Relaxed structures from a DFT study of CH3CH adsorbed on Si-terminated hexagonal MoSi2(10-11)

They can include metastable forms and reference structures, such as a clean host or a free molecule. Learned potentials proposed many of the starting structures, and made any amorphous part.

A slab (C2H4Mo18Si42), relaxed in rev-vdW-DF2 with the first 27 atoms held:
66
Lattice="10.3614 0 0 -1.1248 10.3002 0 0 0 22.5" pbc="T T F"
Si 4.466 0.665 6
Si 9.451 2.389 6.018
Si 7.545 4.098 6
Si 2.169 5.822 6.018
Si 0.262 7.532 6
Si 5.248 9.255 6.018
Si 1.502 1.751 6.596
Si 4.58 5.184 6.596
Si 7.659 8.617 6.596
Si 7.383 1.099 7.139
Mo 5.476 2.832 7.148
Si 0.1 4.532 7.139
Mo 8.555 6.265 7.148
Si 3.179 7.965 7.139
Mo 1.273 9.699 7.148
Mo 9.818 0.487 7.717
Mo 2.536 3.92 7.717
Mo 5.614 7.354 7.717
Si 3.408 1.566 8.296
Mo 8.417 3.292 8.287
Si 6.487 4.999 8.296
Mo 1.134 6.726 8.287
Si -0.796 8.433 8.296
Mo 4.213 10.159 8.287
Si 0.491 2.657 8.839
Si 3.57 6.09 8.839
Si 6.649 9.524 8.839
Si 1.392 0.375 9.374
Si 6.364 2.107 9.428
Si 4.465 3.803 9.379
Si 9.442 5.546 9.426
Si 7.546 7.241 9.375
Si 2.155 8.967 9.429
Si 8.765 1.478 10.078
Si 1.475 4.918 10.073
Si 4.563 8.346 10.088
Mo 2.339 2.551 10.513
Mo 5.42 5.991 10.478
Mo 8.497 9.425 10.476
Si 4.28 0.834 10.556
Si 7.35 4.277 10.585
Si 0.072 7.706 10.598
Mo 6.71 0.185 11.167
Mo 9.759 3.638 11.16
Mo 2.506 7.061 11.197
Mo 5.257 3.045 11.62
Mo 8.343 6.491 11.613
Mo 1.063 9.917 11.613
Si 0.294 1.262 11.81
Si 3.383 4.702 11.811
Si 6.476 8.143 11.835
Si 7.659 2.412 12.23
Si 3.451 9.313 12.238
Si 0.373 5.827 12.263
Si 8.773 0.019 12.826
Si 1.413 3.528 12.771
Si 6.32 5.167 12.823
Si 4.565 6.874 12.819
Si 9.38 8.612 12.826
Si 3.326 1.692 12.851
C 2.204 2.557 14.205
H 1.519 1.795 14.607
H 3.603 4.083 14.903
C 2.891 3.351 15.312
H 2.157 3.902 15.922
H 3.449 2.68 15.984

A slab (C2H4Mo18Si42), relaxed in rev-vdW-DF2 with the first 27 atoms held:
66
Lattice="10.3614 0 0 -1.1248 10.3002 0 0 0 22.5" pbc="T T F"
Si 4.466 0.665 6
Si 9.451 2.389 6.018
Si 7.545 4.098 6
Si 2.169 5.822 6.018
Si 0.262 7.532 6
Si 5.248 9.255 6.018
Si 1.502 1.751 6.596
Si 4.58 5.184 6.596
Si 7.659 8.617 6.596
Si 7.383 1.099 7.139
Mo 5.476 2.832 7.148
Si 0.1 4.532 7.139
Mo 8.555 6.265 7.148
Si 3.179 7.965 7.139
Mo 1.273 9.699 7.148
Mo 9.818 0.487 7.717
Mo 2.536 3.92 7.717
Mo 5.614 7.354 7.717
Si 3.408 1.566 8.296
Mo 8.417 3.292 8.287
Si 6.487 4.999 8.296
Mo 1.134 6.726 8.287
Si -0.796 8.433 8.296
Mo 4.213 10.159 8.287
Si 0.491 2.657 8.839
Si 3.57 6.09 8.839
Si 6.649 9.524 8.839
Si 1.388 0.372 9.371
Si 6.365 2.109 9.419
Si 4.471 3.807 9.373
Si 9.441 5.535 9.442
Si 7.547 7.241 9.376
Si 2.155 8.97 9.424
Si 8.766 1.477 10.08
Si 1.481 4.914 10.071
Si 4.555 8.347 10.078
Mo 2.342 2.56 10.481
Mo 5.443 5.997 10.492
Mo 8.497 9.418 10.474
Si 4.266 0.827 10.58
Si 7.347 4.273 10.603
Si 0.059 7.7 10.597
Mo 6.696 0.2 11.177
Mo 9.787 3.602 11.156
Mo 2.492 7.057 11.15
Mo 5.247 3.039 11.607
Mo 1.056 9.921 11.609
Mo 8.338 6.512 11.688
Si 0.328 1.278 11.828
Si 6.452 8.166 11.811
Si 3.345 4.697 11.862
Si 7.664 2.386 12.222
Si 0.394 5.821 12.232
Si 3.448 9.27 12.244
Si 8.759 0.018 12.819
Si 3.211 1.734 12.828
Si 1.465 3.453 12.849
Si 4.458 6.906 12.82
Si 9.405 8.652 12.832
Si 5.968 5.063 12.911
C 7.577 5.659 13.676
H 8.161 4.744 13.881
H 6.923 7.442 14.775
C 7.524 6.532 14.924
H 8.54 6.855 15.21
H 7.1 5.984 15.784

A slab (C2H4Mo18Si42), relaxed in rev-vdW-DF2 with the first 27 atoms held:
66
Lattice="10.3614 0 0 -1.1248 10.3002 0 0 0 22.5" pbc="T T F"
Si 4.466 0.665 6
Si 9.451 2.389 6.018
Si 7.545 4.098 6
Si 2.169 5.822 6.018
Si 0.262 7.532 6
Si 5.248 9.255 6.018
Si 1.502 1.751 6.596
Si 4.58 5.184 6.596
Si 7.659 8.617 6.596
Si 7.383 1.099 7.139
Mo 5.476 2.832 7.148
Si 0.1 4.532 7.139
Mo 8.555 6.265 7.148
Si 3.179 7.965 7.139
Mo 1.273 9.699 7.148
Mo 9.818 0.487 7.717
Mo 2.536 3.92 7.717
Mo 5.614 7.354 7.717
Si 3.408 1.566 8.296
Mo 8.417 3.292 8.287
Si 6.487 4.999 8.296
Mo 1.134 6.726 8.287
Si -0.796 8.433 8.296
Mo 4.213 10.159 8.287
Si 0.491 2.657 8.839
Si 3.57 6.09 8.839
Si 6.649 9.524 8.839
Si 1.387 0.374 9.375
Si 6.358 2.099 9.429
Si 4.471 3.808 9.374
Si 9.443 5.54 9.427
Si 7.545 7.235 9.378
Si 2.158 8.979 9.424
Si 8.767 1.477 10.086
Si 1.481 4.911 10.077
Si 4.551 8.351 10.072
Mo 2.34 2.557 10.478
Mo 5.42 5.987 10.512
Mo 8.498 9.423 10.478
Si 4.275 0.838 10.597
Si 7.357 4.267 10.556
Si 0.069 7.708 10.585
Mo 6.71 0.188 11.203
Mo 9.786 3.617 11.168
Mo 2.477 7.067 11.168
Mo 5.265 3.05 11.617
Mo 8.337 6.477 11.622
Mo 1.061 9.922 11.611
Si 0.318 1.274 11.834
Si 3.369 4.689 11.807
Si 6.477 8.143 11.79
Si 7.655 2.445 12.237
Si 0.376 5.841 12.235
Si 3.447 9.263 12.265
Si 8.773 0.005 12.822
Si 3.22 1.742 12.826
Si 1.479 3.442 12.826
Si 6.393 5.121 12.844
Si 4.479 6.949 12.762
Si 9.403 8.596 12.819
C 5.321 6.049 14.211
H 3.963 4.413 14.72
H 5.979 6.772 14.719
C 4.534 5.214 15.213
H 3.82 5.836 15.777
H 5.213 4.742 15.942

A slab (C2H4Mo18Si42), relaxed in rev-vdW-DF2 with the first 27 atoms held:
66
Lattice="10.3614 0 0 -1.1248 10.3002 0 0 0 22.5" pbc="T T F"
Si 4.466 0.665 6
Si 9.451 2.389 6.018
Si 7.545 4.098 6
Si 2.169 5.822 6.018
Si 0.262 7.532 6
Si 5.248 9.255 6.018
Si 1.502 1.751 6.596
Si 4.58 5.184 6.596
Si 7.659 8.617 6.596
Si 7.383 1.099 7.139
Mo 5.476 2.832 7.148
Si 0.1 4.532 7.139
Mo 8.555 6.265 7.148
Si 3.179 7.965 7.139
Mo 1.273 9.699 7.148
Mo 9.818 0.487 7.717
Mo 2.536 3.92 7.717
Mo 5.614 7.354 7.717
Si 3.408 1.566 8.296
Mo 8.417 3.292 8.287
Si 6.487 4.999 8.296
Mo 1.134 6.726 8.287
Si -0.796 8.433 8.296
Mo 4.213 10.159 8.287
Si 0.491 2.657 8.839
Si 3.57 6.09 8.839
Si 6.649 9.524 8.839
Si 1.389 0.372 9.37
Si 6.365 2.107 9.418
Si 4.47 3.807 9.377
Si 9.443 5.537 9.442
Si 7.548 7.241 9.377
Si 2.154 8.97 9.424
Si 8.768 1.473 10.072
Si 1.484 4.913 10.072
Si 4.553 8.343 10.075
Mo 2.344 2.56 10.481
Mo 5.445 5.995 10.5
Mo 8.498 9.419 10.474
Si 4.265 0.826 10.578
Si 7.351 4.276 10.599
Si 0.057 7.7 10.6
Mo 2.493 7.057 11.148
Mo 6.693 0.196 11.172
Mo 9.788 3.599 11.151
Mo 5.25 3.039 11.612
Mo 1.054 9.922 11.61
Mo 8.341 6.51 11.686
Si 0.322 1.275 11.829
Si 6.451 8.17 11.798
Si 3.352 4.701 11.869
Si 7.66 2.381 12.2
Si 0.396 5.813 12.228
Si 3.445 9.274 12.24
Si 8.754 0.012 12.822
Si 3.21 1.732 12.827
Si 1.467 3.448 12.846
Si 4.451 6.905 12.825
Si 9.402 8.647 12.839
Si 5.998 5.051 12.904
C 7.535 5.748 13.719
H 8.647 3.921 14.235
H 7.237 6.673 14.235
C 8.34 4.883 14.676
H 9.266 5.406 14.971
H 7.777 4.665 15.601

A slab (C2H4Mo18Si42), relaxed in rev-vdW-DF2 with the first 27 atoms held:
66
Lattice="10.3614 0 0 -1.1248 10.3002 0 0 0 22.5" pbc="T T F"
Si 4.466 0.665 6
Si 9.451 2.389 6.018
Si 7.545 4.098 6
Si 2.169 5.822 6.018
Si 0.262 7.532 6
Si 5.248 9.255 6.018
Si 1.502 1.751 6.596
Si 4.58 5.184 6.596
Si 7.659 8.617 6.596
Si 7.383 1.099 7.139
Mo 5.476 2.832 7.148
Si 0.1 4.532 7.139
Mo 8.555 6.265 7.148
Si 3.179 7.965 7.139
Mo 1.273 9.699 7.148
Mo 9.818 0.487 7.717
Mo 2.536 3.92 7.717
Mo 5.614 7.354 7.717
Si 3.408 1.566 8.296
Mo 8.417 3.292 8.287
Si 6.487 4.999 8.296
Mo 1.134 6.726 8.287
Si -0.796 8.433 8.296
Mo 4.213 10.159 8.287
Si 0.491 2.657 8.839
Si 3.57 6.09 8.839
Si 6.649 9.524 8.839
Si 1.387 0.374 9.374
Si 6.358 2.099 9.428
Si 4.471 3.808 9.374
Si 9.443 5.54 9.427
Si 7.545 7.235 9.378
Si 2.158 8.979 9.424
Si 8.766 1.477 10.086
Si 1.481 4.911 10.076
Si 4.551 8.351 10.072
Mo 2.34 2.557 10.478
Mo 5.42 5.987 10.512
Mo 8.498 9.423 10.478
Si 4.275 0.838 10.596
Si 7.358 4.266 10.556
Si 0.07 7.708 10.585
Mo 6.71 0.188 11.203
Mo 9.786 3.617 11.168
Mo 2.478 7.066 11.169
Mo 5.265 3.05 11.617
Mo 8.338 6.477 11.622
Mo 1.061 9.922 11.611
Si 0.317 1.273 11.834
Si 3.369 4.689 11.806
Si 6.477 8.143 11.789
Si 7.655 2.444 12.238
Si 0.376 5.841 12.234
Si 3.447 9.264 12.265
Si 8.772 0.004 12.822
Si 3.221 1.742 12.826
Si 1.477 3.441 12.826
Si 6.393 5.121 12.844
Si 4.48 6.95 12.762
Si 9.404 8.596 12.819
C 5.323 6.052 14.212
H 3.96 4.423 14.727
H 5.983 6.775 14.717
C 4.541 5.218 15.217
H 3.837 5.843 15.79
H 5.223 4.74 15.938
